Relaxed structures: In0.9375Al0.0625As0.875Sb0.125/In0.3125Al0.375Ga0.3125As0.6875Sb0.3125 on In0.3125Al0.375Ga0.3125As0.6875Sb0.3125(001)

Each layer is strained to the substrate's lattice, and an alloy is one quasirandom cell.

Bulk In0.9375Al0.0625As0.875Sb0.125, strained in its (001) plane (1 Al, 14 As, 15 In and 2 Sb atoms), relaxed in r2SCAN+rVV10:
32
Lattice="8.399 0 0 0 8.399 0 0 0 12.6024" pbc="T T T"
In 4.199 4.196 0.786
In 4.212 8.397 0.805
In 8.388 0.079 0.897
In 0.002 4.115 0.878
As 2.126 0.013 2.394
As 6.273 0.012 2.393
As 2.135 4.186 2.417
As 6.265 4.185 2.415
In 6.274 6.325 3.948
In 2.136 2.085 3.988
In 6.261 2.072 3.968
In 2.123 6.314 3.969
As 8.385 2.079 5.485
As 8.385 6.322 5.486
As 4.212 1.977 5.583
As 4.213 6.418 5.583
In 4.274 4.187 6.98
In 8.309 4.201 7
In 0.003 0.001 7.091
Al 4.206 0.013 7.069
As 2.218 0.035 8.542
As 6.189 0.024 8.541
Sb 2.102 4.181 8.647
As 6.28 4.174 8.634
In 6.204 6.321 10.114
In 6.282 2.073 10.211
In 2.209 6.423 10.209
In 2.11 1.992 10.305
As 4.221 2.081 11.838
As 8.373 2.072 11.823
As 4.233 6.313 11.834
Sb 8.381 6.32 11.81

Bulk In0.3125Al0.375Ga0.3125As0.6875Sb0.3125, strained in its (001) plane (In0.3125Al0.375Ga0.3125As0.6875Sb0.3125), relaxed in r2SCAN+rVV10:
{"group": "Pm", "cell": {"a": 8.399, "b": 8.399, "c": 11.86, "beta": 90.0}, "sites": [["Al", "1a", 0.0091, 0, 0.0757], ["Al", "1a", 0.9864, 0, 0.5654], ["Al", "2c", 0.7524, 0.2373, 0.306], ["Al", "2c", 0.7644, 0.264, 0.8124], ["As", "1a", 0.2345, 0, 0.9509], ["As", "1a", 0.7549, 0, 0.431], ["As", "1b", 0.2303, 0.5, 0.4264], ["As", "1b", 0.2592, 0.5, 0.9497], ["As", "1b", 0.7432, 0.5, 0.9364], ["As", "2c", 0.4996, 0.2622, 0.1942], ["As", "2c", 0.9916, 0.2541, 0.6805], ["As", "2c", 0, 0.239, 0.1928], ["Ga", "1a", 0.5164, 0, 0.5511], ["Ga", "1b", 0.0053, 0.5, 0.5618], ["Ga", "1b", 0.5046, 0.5, 0.0665], ["Ga", "2c", 0.246, 0.2587, 0.3081], ["In", "1a", 0.4938, 0, 0.0705], ["In", "1b", 0.4865, 0.5, 0.5479], ["In", "1b", 0.9958, 0.5, 0.0693], ["In", "2c", 0.2378, 0.2478, 0.8191], ["Sb", "1a", 0.2499, 0, 0.4359], ["Sb", "1a", 0.7667, 0, 0.9358], ["Sb", "1b", 0.7632, 0.5, 0.4248], ["Sb", "2c", 0.5086, 0.2411, 0.6873]]}

A superlattice of the two layers (10 Al, 39 As, 8 Ga, 30 In and 9 Sb atoms), relaxed in r2SCAN:
96
Lattice="8.399 0 0 0 8.399 0 0 0 36.6922" pbc="T T T"
In 4.184 8.33 0.716
In 0.013 0.086 0.797
In 0.001 4.137 0.846
In 4.199 4.291 0.824
As 2.122 0.005 2.345
As 6.275 0.005 2.295
As 2.116 4.212 2.414
As 6.283 4.213 2.41
In 2.144 2.082 3.947
In 6.256 2.058 3.91
In 6.291 6.359 3.929
In 2.106 6.334 3.966
As 8.382 2.075 5.445
As 4.218 1.976 5.55
As 8.38 6.336 5.494
As 4.216 6.429 5.56
In 4.269 4.188 6.959
In 8.306 4.192 6.986
In 0.004 0.019 7.087
Al 4.207 0.02 7.052
As 2.224 0.044 8.534
As 6.186 0.03 8.532
Sb 2.103 4.183 8.646
As 6.272 4.171 8.625
In 6.202 6.325 10.107
In 6.276 2.07 10.213
In 2.22 6.436 10.211
In 2.116 1.989 10.315
As 8.37 2.053 11.826
Sb 8.38 6.329 11.803
As 4.226 2.058 11.86
As 4.241 6.332 11.853
In 4.2 4.193 13.381
In 8.371 0.069 13.526
In 0.003 4.113 13.457
In 4.229 8.395 13.48
As 2.1 0.006 15.042
As 2.129 4.177 14.995
As 6.273 4.178 14.997
As 6.299 0.008 15.097
In 2.099 2.109 16.607
In 6.301 2.126 16.627
In 2.104 6.273 16.583
In 6.296 6.259 16.602
As 4.194 2.008 18.166
As 0.006 2.21 18.205
As 0.006 6.163 18.166
As 4.194 6.361 18.183
Al 4.198 0.006 19.571
In 0.001 8.368 19.605
Ga 0.006 4.206 19.673
In 4.196 4.161 19.655
As 2.22 8.384 21.039
As 6.179 8.384 21.036
As 2.014 4.177 21.147
As 6.387 4.176 21.138
Al 2.212 6.324 22.427
Al 6.187 6.323 22.424
Ga 2.05 2.033 22.46
Ga 6.348 2.033 22.456
As 8.398 1.913 23.847
Sb 8.398 6.407 23.836
As 4.2 6.34 23.919
Sb 4.2 2.077 24
In -0.001 4.071 25.298
Ga 4.199 4.333 25.347
Ga 8.398 0.035 25.472
Al 4.199 8.27 25.527
As 2.066 8.326 26.885
As 6.332 8.325 26.885
Sb 2.173 4.269 26.969
Sb 6.224 4.269 26.969
In 2.126 1.99 28.541
In 6.272 1.99 28.54
Al 1.987 6.426 28.455
Al 6.41 6.426 28.454
As 8.398 6.261 29.913
Sb 4.199 6.467 29.939
As 4.199 1.946 30.128
As 8.398 2.173 30.081
Ga 8.396 4.253 31.441
In 4.2 4.153 31.501
In 8.398 8.368 31.516
Al 4.199 0.076 31.658
As 1.987 4.222 32.946
As 2.158 0.011 33.039
As 6.24 0.01 33.042
As 6.41 4.221 32.953
Ga 1.98 2.139 34.347
Al 2.181 6.288 34.347
Ga 6.418 2.136 34.354
Al 6.218 6.29 34.354
As 0.003 2.121 35.828
Sb 4.195 2.159 35.768
Sb 0.003 6.302 35.822
As 4.196 6.262 35.769
